Relaxed structures: amorphous Al75Sc25 oxide

A learned potential made each cell by melting and quenching, and DFT then relaxed it at 0 K.

A cell of the glass, with its volume free (Al30O60Sc10), relaxed in r2SCAN+rVV10:
100
Lattice="10.1824 0 0 0 10.1824 0 0 0 10.1824" pbc="T T T"
O 5.998 5.089 0.033
O 5.425 2.714 0.084
Sc 1.329 9.802 0.147
O 2.994 2.137 0.475
Al 4.371 4.178 0.457
O 7.76 6.67 0.613
Al 1.16 4.733 0.785
O 9.854 8.92 0.852
O 0.477 1.297 0.952
Al 9.254 2.42 1.054
O 2.869 7.763 1.11
O 2.899 5.011 1.162
Sc 9.684 6.999 1.344
O 7.628 3.462 1.412
Al 6.304 7.635 1.388
O 5.376 0.913 1.633
Al 7.272 5.19 1.64
O 7.248 9.105 1.704
Al 1.951 1.703 1.851
Al 6.047 2.566 1.948
O 0.252 3.598 1.878
O 2.235 10.149 1.96
O 8.452 1.185 2.145
Al 8.859 9.626 2.149
O 4.816 3.788 2.256
O 0.967 5.925 2.346
Al 2.644 6.429 2.264
O 4.954 8.44 2.259
O 6.193 6.265 2.572
Al 3.315 8.99 2.598
O 8.685 5.653 2.777
Al 5.897 9.866 2.775
O 9.383 8.322 3.325
O 2.591 2.13 3.399
Al 0.043 4.658 3.436
Al 8.335 1.959 3.717
O 6.64 2.463 3.747
O 3.664 6.024 3.682
O 2.23 8.034 3.667
Sc 3.564 3.913 3.894
O 4.203 10.014 3.925
Al 5.58 6.244 4.237
Al 8.746 6.861 4.156
O 9.263 3.32 4.257
O 6.744 9.699 4.32
O 9.392 0.678 4.468
O 1.514 4.161 4.561
Al 3.297 1.123 4.748
O 10.093 6.026 4.834
Sc 0.667 9.19 4.779
Al 3.093 7.229 5.039
O 5.368 4.697 5.075
O 7.26 6.741 5.066
O 4.835 7.611 5.237
O 4.198 2.517 5.326
Al 5.945 3.009 5.403
Al 5.352 9.344 5.409
O 1.74 0.745 5.592
Sc 0.368 2.425 5.559
Sc 8.095 0.122 6.014
Al 0.999 5.251 5.961
O 9.492 8.648 6.109
O 6.548 1.45 6.154
O 2.203 8.363 6.19
O 2.677 5.91 6.277
O 4.258 0.13 6.412
Al 6.96 7.235 6.721
O 9.209 1.658 6.821
O 6.545 8.954 6.836
O 0.474 3.932 6.997
Al 5.113 1.528 7.303
O 5.711 3.34 7.388
Sc 4.382 5.07 7.463
O 0.418 6.405 7.49
Sc 2.511 10.169 7.496
Al 2.018 7.235 7.607
O 6.042 6.126 7.685
Al 9.685 8.175 7.832
O 3.534 1.729 8.13
O 8.081 7.398 8.179
Al 9.594 1.236 8.447
O 8.852 9.787 8.406
Al 10.089 4.874 8.52
O 3.463 6.994 8.526
O 1.156 8.627 8.496
O 1.173 1.144 8.621
O 8.293 4.749 8.724
O 5.867 0.744 8.807
Sc 6.94 9.292 8.897
Al 2.346 2.703 9.044
O 3.525 4.169 8.968
Sc 6.972 3.219 9.084
Al 7.144 6.091 9.145
O 0.951 3.71 9.497
O 8.621 2.117 9.586
O 3.483 9.759 9.599
Al 3.899 8.036 9.842
O 5.688 7.955 9.901
O 0.199 5.943 10.043
Al 4.505 1.132 10.094

A cell of the glass, with its volume free (Al30O60Sc10), relaxed in r2SCAN+rVV10:
100
Lattice="10.3591 0 0 0 10.3591 0 0 0 10.3591" pbc="T T T"
O 1.95 1.383 0.022
O 2.143 4.001 0.015
Sc 6.156 4.449 0.027
O 4.343 0.226 0.077
O 9.934 9.832 0.084
Al 3.63 1.901 0.234
Al 1.037 2.751 0.581
Al 8.459 2.314 0.838
O 2.233 6.203 0.844
O 2.256 8.955 1.026
O 7.194 6.578 1.187
O 4.998 8.025 1.21
Al 8.943 6.244 1.251
O 6.2 1.1 1.439
O 4.723 5.032 1.406
Al 3.915 9.424 1.423
Al 2.991 4.574 1.516
O 10.065 7.606 1.548
O 7.371 3.496 1.62
Al 1.516 7.518 1.732
O 3.632 2.766 1.753
Al 9.61 9.367 1.78
O 8.884 1.026 2.013
O 0.739 2.696 2.311
Sc 5.514 6.505 2.487
Al 7.304 0.396 2.554
O 9.259 5.163 2.611
Sc 5.406 2.63 2.7
O 8.015 9.147 2.72
O 1.965 4.742 3.03
O 0.415 9.827 3.021
O 4.029 10.096 3.021
Al 0.248 4.162 3.314
Al 7.895 4.149 3.501
O 1.804 7.413 3.52
Sc 10.232 1.361 3.586
O 6.075 4.276 3.711
O 6.737 1.333 3.877
O 9.261 3.056 3.982
O 4.098 6.138 4.118
O 6.168 7.636 4.147
Al 2.288 5.888 4.329
Al 7.691 8.427 4.307
O 4.22 2.38 4.398
Al 4.032 0.616 4.503
Sc 1.391 9.075 4.611
O 9.075 7.631 5.026
O 7.976 5.015 5.101
O 0.422 5.136 5.071
Sc 4.512 4.177 5.191
O 2.528 0.217 5.341
Al 4.955 7.155 5.31
O 10.126 0.416 5.443
O 7.646 9.675 5.523
Al 6.758 0.846 5.555
Al 9.304 5.996 5.593
O 5.159 0.15 5.78
O 2.729 4.949 5.828
O 1.189 2.525 6.237
O 0.967 8.098 6.336
O 3.833 7.952 6.395
O 7.183 2.284 6.456
Al 1.269 4.255 6.523
O 5.72 6.111 6.514
Sc 9.373 9.158 6.532
Al 2.141 1.125 6.8
Al 10.069 1.49 6.922
Sc 7.11 4.47 6.853
O 5.16 3.718 7.002
O 9.014 5.756 7.354
O 9.331 2.876 7.646
Al 2.268 7.704 7.56
Sc 4.515 9.765 7.598
O 8.689 0.42 7.724
O 3.538 1.418 7.725
O 0.869 0.517 7.856
Al 4.918 2.378 8.05
Al 4.91 6.695 8.018
Al 7.752 1.959 8.148
O 0.869 4.657 8.213
O 3.227 6.275 8.344
O 2.767 9.197 8.34
O 6.006 0.969 8.377
O 8.888 8.351 8.36
Al 9.682 6.842 8.625
O 5.414 8.312 8.61
O 7.462 3.75 8.845
Al 9.478 4.167 8.857
O 1.015 7.2 8.885
O 5.946 6.087 9.339
Al 8.578 9.86 9.313
Al 1.937 5.649 9.454
O 4.839 2.918 9.732
Sc 1.496 9.926 9.666
O 7.882 1.294 9.872
O 9.319 5.698 9.946
Al 6.158 0.482 10.144
Al 6.181 7.721 10.211
O 7.12 9.291 10.231
O 9.795 3.094 10.332

A cell of the glass, with its volume free (Al30O60Sc10), relaxed in r2SCAN+rVV10:
100
Lattice="10.3551 0 0 0 10.3551 0 0 0 10.3551" pbc="T T T"
O 9.769 1.151 0.009
O 2.491 4.288 0.077
O 4.715 3.138 0.263
O 6.751 4.873 0.295
O 1.647 6.997 0.337
O 1.778 9.769 0.417
O 9.554 8.523 0.59
Al 8.596 5.201 0.725
O 4.358 6.421 0.708
O 6.804 8.045 0.683
Al 6.702 9.804 0.65
O 5.512 0.657 0.839
Al 2.957 2.75 0.852
Sc 9.804 2.628 1.306
O 0.063 4.91 1.328
Sc 6.219 2.956 1.649
Al 2.972 7.042 1.569
O 1.457 1.871 1.688
Sc 6.097 6.348 1.784
O 7.912 10.324 1.85
Al 9.28 9.264 2.09
Al 1.952 10.165 2.087
O 8.13 6.079 2.187
O 8.175 3.041 2.41
O 3.401 3.227 2.618
O 2.655 8.446 2.62
O 2.474 5.809 2.741
Al 0.88 5.142 2.867
O 0.352 9.944 2.884
O 5.863 4.441 2.977
O 3.101 0.659 3.167
Al 2.082 2.256 3.346
Al 7.269 0.403 3.416
O 6.117 1.76 3.412
O 5.038 6.942 3.428
O 0.73 3.561 3.521
O 8.878 8.316 3.587
O 5.878 9.639 3.618
Al 4.723 0.666 3.787
Al 8.655 6.581 3.751
Sc 4.067 4.776 3.89
O 10.331 6.089 4.019
Al 2.593 7.93 4.327
O 8.654 0.439 4.403
Sc 7.419 3.637 4.372
Al 9.981 9.485 4.503
Al 5.461 8.209 4.568
O 1.378 1.738 4.952
O 7.778 5.655 4.95
O 1.051 8.366 5.086
Al 0.278 3.128 5.19
O 2.514 6.345 5.285
O 3.886 8.62 5.293
O 8.985 2.706 5.45
O 3.56 3.476 5.41
O 4.567 0.782 5.517
Al 0.747 6.264 5.6
O 6.267 3.095 5.923
O 5.013 5.603 5.938
O 6.43 8.119 6.015
Al 8.88 1.002 6.207
O 0.77 4.534 6.161
O 9.814 9.807 6.214
Sc 2.838 1.642 6.338
Al 5.806 1.484 6.561
O 7.223 0.45 6.716
Al 3.572 6.265 6.718
Al 4.81 3.91 6.757
Sc 6.872 6.151 6.757
O 0.001 7.048 6.989
Al 0.726 8.868 6.953
Al 3.782 9.15 7.065
O 2.251 10.059 7.108
Al 6.772 9.202 7.482
O 4.555 2.271 7.594
O 1.631 2.403 7.738
Al 1.634 4.106 7.679
O 3.265 4.825 7.746
O 8.242 4.945 7.727
O 9.52 1.361 7.84
O 3.474 7.593 7.765
O 5.141 9.909 7.941
O 5.801 4.668 8.193
Al 9.565 5.956 8.186
O 7.538 7.705 8.156
O 0.648 5.092 8.722
O 0.435 9.08 8.66
Al 7.35 3.981 9.025
Sc 1.075 0.815 9.06
O 6.973 2.21 9.129
Al 8.435 1.169 9.167
Sc 4.814 1.355 9.435
O 7.607 9.893 9.415
Sc 4.427 4.913 9.713
O 9.064 6.435 9.823
Al 8.159 8.021 9.812
O 2.905 1.525 9.877
O 8.873 3.703 10.138
Al 0.805 8.478 10.219
Al 1.145 5.346 10.349

A cell of the glass, with its volume free (Al30O60Sc10), relaxed in r2SCAN+rVV10:
100
Lattice="10.4156 0 0 0 10.4156 0 0 0 10.4156" pbc="T T T"
Al 7.685 7.493 0.144
O 3.182 9.404 0.055
O 3.388 3.99 0.162
O 6.055 4.891 0.288
O 8.622 6.018 0.338
O 0.511 0.029 0.387
O 8.574 3.047 0.417
Sc 6.892 1.881 0.469
Al 2.246 0.438 0.618
Al 9.632 1.471 0.552
O 0.756 2.582 0.589
Al 4.366 8.161 0.598
O 3.674 6.542 0.693
Al 0.072 8.747 0.669
O 6.129 7.721 0.891
O 8.707 8.716 0.939
Al 4.492 5.008 1.064
O 6.165 0.243 1.392
Sc 7.94 4.534 1.643
O 1.101 5.284 1.58
Al 7.701 9.871 1.897
O 8.728 0.88 2.03
O 6.507 2.995 2.086
O 2.92 0.757 2.185
Al 0.682 3.547 2.211
O 0.67 8.273 2.269
O 4.42 8.529 2.386
Al 1.014 6.575 2.713
Al 5.977 7.56 2.706
O 4.458 4.67 2.844
O 7.031 6.018 2.786
Sc 4.766 10.414 2.833
O 9.558 4.195 2.919
O 0.592 1.843 3.096
Al 5.37 3.205 3.347
O 2.142 3.618 3.328
O 6.957 8.963 3.252
Al 2.367 1.831 3.525
O 2.444 6.558 3.732
O 4.369 1.892 3.884
Sc 9.341 1.39 4.024
Al 3.076 4.932 3.986
Al 0.051 8.508 3.994
O 10.267 6.726 4.062
Al 6.577 5.625 4.434
O 5.375 6.927 4.351
O 9.249 9.663 4.359
O 7.26 1.143 4.539
O 6.167 3.925 4.759
Sc 9.597 4.958 4.888
O 4.897 9.861 4.922
O 2.418 1.135 5.139
O 1.421 8.715 5.086
O 8.732 3.12 5.178
Sc 7.358 9.735 5.156
O 7.906 5.899 5.525
Al 2.15 7.053 5.486
Al 4.909 8.187 5.451
Al 7.024 2.562 5.607
Al 4.091 0.894 5.721
O 2.796 5.096 5.706
O 10.07 1.087 6.114
Sc 1.36 10.324 6.329
O 5.426 1.838 6.413
O 3.611 7.574 6.381
O 0.234 4.146 6.501
O 6.297 8.188 6.538
Al 9.603 2.715 6.775
O 1.094 6.662 6.838
O 3.285 0.015 7.222
Al 1.791 4.88 7.195
O 7.792 2.339 7.282
O 7.367 10.281 7.251
Sc 7.463 6.532 7.382
O 0.181 9.345 7.774
Al 6.348 1.443 7.862
O 5.536 5.74 7.904
Al 4.151 6.828 7.919
Sc 9.174 0.353 8.076
O 9.315 6.67 8.104
Al 0.333 7.631 8.105
O 2.352 3.322 8.167
Al 6.268 9.088 8.169
O 10.207 2.106 8.42
O 7.81 4.725 8.441
O 2.816 5.87 8.437
O 4.634 8.309 8.819
O 5.546 0.201 8.867
O 7.364 7.998 8.935
Al 3.81 10.129 8.905
O 5.531 2.818 9.006
Al 6.19 4.523 9.012
Al 3.683 2.879 9.266
Al 0.94 3.056 9.275
O 0.456 4.745 9.258
Al 9.23 5.328 9.256
O 3.081 1.282 9.686
O 8.335 0.713 9.849
O 0.756 7.599 9.885
Sc 1.963 5.86 10.239

A cell of the glass, with its volume free (Al30O60Sc10), relaxed in r2SCAN+rVV10:
100
Lattice="10.3666 0 0 0 10.3666 0 0 0 10.3666" pbc="T T T"
O 6.977 2.217 0.209
O 1.437 5.099 0.716
O 7.699 7.034 0.697
Al 8.739 2.957 0.809
O 3.294 10.121 0.82
Al 7.177 0.631 1.073
O 8.5 4.735 1.166
O 8.777 1.264 1.488
Al 1.261 2.159 1.473
Al 6.856 5.57 1.493
O 2.778 7.551 1.513
O 5.194 6.368 1.597
O 10.308 3.203 1.733
O 5.313 3.709 1.661
Sc 4.557 8.539 1.671
Sc 4.468 1.823 1.789
O 2.779 2.882 1.844
Sc 3.379 4.809 1.84
Al 10.352 4.977 1.819
Al 8.864 7.698 1.807
O 9.408 9.302 1.771
O 5.714 10.358 1.78
O 10.346 6.794 2.017
O 1.042 0.885 2.658
Al 1.585 7.075 2.714
Sc 9.518 0.365 3.248
O 7.04 5.04 3.247
O 6.273 1.912 3.284
O 1.918 5.389 3.266
O 8.074 7.429 3.378
Al 6.03 3.65 3.498
O 4.664 8.942 3.623
Al 5.52 0.169 3.664
O 3.798 1.125 3.7
O 9.816 4.879 3.679
O 7.334 10.139 3.905
Al 2.047 1.215 4.054
Al 8.389 5.799 4.053
O 1.784 8.173 4.1
O 4.488 4.112 4.166
Al 0.988 4.376 4.442
O 9.097 1.658 4.659
O 1.858 2.846 4.692
Al 3.487 8.275 4.74
Al 7.845 8.631 4.658
Al 7.325 1.468 5.015
O 9.469 9.255 4.981
O 3.857 6.695 5.052
O 1.424 0.097 5.255
O 6.621 3.14 5.388
O 5.59 0.664 5.459
Sc 4.274 2.388 5.471
Al 0.687 8.64 5.466
Al 4.33 5.213 5.589
O 8.386 6.411 5.698
O 6.561 8.335 5.884
O 0.631 4.522 6.151
O 3.701 9.24 6.218
O 0.446 7.116 6.341
Sc 9.792 0.667 6.453
O 3.477 4.057 6.539
O 5.846 5.445 6.55
Al 5.427 9.625 6.516
O 7.816 0.919 6.667
Al 6.966 6.793 6.729
O 3.06 1.613 6.781
Al 1.89 3.238 6.815
Al 9.788 5.668 6.786
Al 6.79 3.959 6.946
Al 2.388 10.335 6.929
O 0.588 2.024 7.179
O 0.828 9.322 7.192
O 8.286 4.703 7.446
Al 0.683 7.665 8.097
O 5.959 9.887 8.145
O 6.173 2.924 8.218
O 7.201 7.251 8.386
Sc 7.286 1.133 8.525
O 9.953 6.298 8.507
O 1.582 3.743 8.588
O 2.851 10.056 8.635
O 9.351 0.94 8.778
O 2.198 6.858 8.759
Al 0.241 2.466 8.859
Al 6.526 8.619 9.264
Sc 8.424 5.433 9.398
Al 2.093 5.185 9.451
O 9.31 3.426 9.566
O 0.539 8.647 9.693
Al 3.023 0.903 9.838
Al 5.601 3.313 9.937
O 4.967 7.96 9.919
O 3.799 4.996 10.013
O 6.372 5.012 10.015
Sc 2.535 8.491 9.967
O 4.314 2.053 10.081
O 7.547 9.849 10.117
O 1.243 1.471 10.178
Al 5.033 6.205 10.174
Sc 9.828 10.139 10.322
